Relaxed surfaces of PbTiO4 (P2/c)

Miller indices refer to the conventional cell with roughly a = 4.8 Å, b = 5.8 Å, c = 5.2 Å, beta = 90.8°. A slab's termination, or an adsorbate's site, needn't be the most stable one. Unless it was free, the lattice is the bulk crystal's, which may come from another functional.

A (11-1) slab (32 O, 8 Pb and 8 Ti atoms), relaxed in r2SCAN+rVV10:
48
Lattice="6.8826 0 0 -3.1804 6.7543 0 0 0 27.8887" pbc="T T F"
O 6.42 0.021 8.317
O -0.912 6.743 8.437
O 1.375 4.659 8.581
O 4.208 4.208 9.105
Ti 0.914 0.948 9.185
O -0.477 2.518 9.156
Pb -0.595 4.777 9.179
Ti 2.721 5.472 9.467
Pb 4.409 2.036 9.667
O 2.327 2.165 10.024
O 4.568 0.033 10.352
O -2.691 6.645 10.591
O -0.469 4.9 11.309
O 2.315 4.826 11.405
O 4.607 2.771 11.704
Ti 0.964 6.095 12.133
Pb 2.501 2.887 12.198
O 0.425 2.325 12.31
O 2.774 0.656 12.467
Pb 0.716 0.105 12.68
Ti -0.901 3.625 12.699
O 5.492 0.223 13.134
O 4.553 4.895 13.418
O 0.484 4.828 13.558
O 2.697 3.014 14.331
O -1.373 2.947 14.47
O 0.869 0.865 14.755
Pb 5.645 0.983 15.209
Ti 4.081 4.218 15.19
O 3.587 0.432 15.421
O 2.755 5.517 15.579
Pb 0.679 4.955 15.691
Ti 2.216 1.747 15.755
O -1.427 5.071 16.185
O 0.865 3.016 16.484
O 3.649 2.943 16.58
O 5.872 1.197 17.297
O 1.792 1.055 17.537
O 0.853 5.678 17.865
Pb -1.229 5.806 18.222
Ti 0.46 2.37 18.422
Ti 5.447 0.14 18.704
Pb 3.775 3.065 18.71
O 3.657 5.324 18.733
O -1.027 3.634 18.784
O 1.805 3.183 19.308
O 4.092 1.1 19.451
O -0.059 1.067 19.572

A (010) slab (16 O, 4 Pb and 4 Ti atoms), relaxed in r2SCAN+rVV10:
24
Lattice="4.7825 0 0 -0.2054 5.1402 0 0 0 24.8134" pbc="T T F"
O 3.552 2.872 7.322
O 0.922 4.839 7.322
Pb 2.34 1.285 7.93
Ti -0.154 3.855 8.485
O 3.722 0.211 9.043
O 0.957 2.359 9.043
O 3.63 2.826 10.075
O 0.844 4.885 10.075
Ti -0.051 1.285 10.546
Pb 2.237 3.855 11.283
O 3.538 0.522 11.758
O 1.141 2.048 11.758
O 3.436 3.092 13.056
O 1.039 4.618 13.056
Pb 2.34 1.285 13.531
Ti -0.154 3.855 14.268
O 3.733 0.256 14.738
O 0.947 2.315 14.738
O 3.62 2.781 15.771
O 0.855 4.929 15.771
Ti -0.051 1.285 16.329
Pb 2.237 3.855 16.883
O 3.655 0.302 17.491
O 1.025 2.269 17.491

A (021) slab (40 O, 10 Pb and 10 Ti atoms), relaxed in r2SCAN+rVV10:
60
Lattice="4.7825 0 0 -0.4109 11.7707 0 0 0 28.032" pbc="T T F"
O 0.213 0.611 7.606
O 1.533 0.589 8.041
O 0.343 6.813 8.065
O 0.564 9.547 8.334
Pb 2.147 5.497 8.379
Ti -0.233 10.987 8.971
Ti -0.204 7.997 9.223
Pb 2.429 1.953 9.607
O 3.3 9.594 9.558
O 3.563 3.703 9.678
O 3.147 6.809 9.844
O 3.723 0.413 10.03
O 1.023 5.058 10.482
O 0.677 11.265 10.644
O 0.864 8.066 10.739
O 0.864 2.265 10.94
Pb 2.086 9.767 11.246
Ti 4.614 3.908 11.255
Pb 2.109 6.491 11.717
Ti 4.703 0.656 11.779
O 3.534 2.21 12.037
O 3.492 5.018 12.371
O 3.229 8.245 12.402
O 3.15 11.143 12.506
O 0.779 3.963 13.064
O 0.853 9.587 13.138
O 1.135 0.717 13.197
O 0.72 6.732 13.341
Pb 2.221 2.524 13.654
Ti 4.428 8.288 13.835
Ti 4.521 5.18 14.197
Pb 1.945 10.944 14.378
O 3.446 6.736 14.691
O 3.442 0.981 14.835
O 3.313 3.881 14.894
O 3.387 9.505 14.968
O 1.016 2.325 15.526
O 0.937 5.223 15.63
O 0.674 8.45 15.661
O 0.632 11.258 15.995
Ti 4.657 1.041 16.253
Pb 2.058 6.977 16.315
Pb 2.08 3.701 16.786
Ti 4.335 9.56 16.777
O 3.302 11.203 17.092
O 3.302 5.402 17.293
O 3.489 2.203 17.388
O 3.143 8.411 17.55
O 0.854 1.285 18.002
O 1.019 6.66 18.188
O 0.603 9.765 18.354
Pb 1.738 11.515 18.425
O 0.867 3.874 18.474
Ti 4.37 5.471 18.809
Ti 4.4 2.481 19.061
O 3.602 3.921 19.698
Pb 2.019 7.971 19.653
O 3.044 1.109 19.991
O 3.823 6.656 19.967
O 4.364 1.087 20.426

A (010) slab (24 O, 6 Pb and 6 Ti atoms), relaxed in r2SCAN+rVV10 with the first 16 atoms held:
36
Lattice="4.7825 0 0 -0.2054 5.1402 0 0 0 30.5461" pbc="T T F"
O 3.538 0.521 11.731
O 1.142 2.049 11.731
O 3.435 3.091 13.083
O 1.039 4.619 13.083
Pb 2.34 1.285 13.491
Ti -0.154 3.855 14.327
O 3.742 0.287 14.725
O 0.937 2.283 14.725
O 3.64 2.857 15.821
O 0.835 4.853 15.821
Ti -0.051 1.285 16.219
Pb 2.237 3.855 17.055
O 3.538 0.521 17.463
O 1.142 2.049 17.463
O 3.435 3.091 18.815
O 1.039 4.619 18.815
O 3.549 2.876 7.31
O 0.925 4.834 7.31
Pb 2.34 1.285 7.906
Ti -0.154 3.855 8.476
O 3.726 0.218 9.02
O 0.953 2.352 9.02
O 3.628 2.832 10.068
O 0.846 4.879 10.068
Ti -0.051 1.285 10.514
Pb 2.237 3.855 11.294
Pb 2.34 1.285 19.253
Ti -0.154 3.855 20.032
O 3.731 0.262 20.478
O 0.949 2.309 20.478
O 3.624 2.788 21.526
O 0.851 4.922 21.526
Ti -0.051 1.285 22.07
Pb 2.237 3.855 22.64
O 3.652 0.306 23.236
O 1.028 2.264 23.236
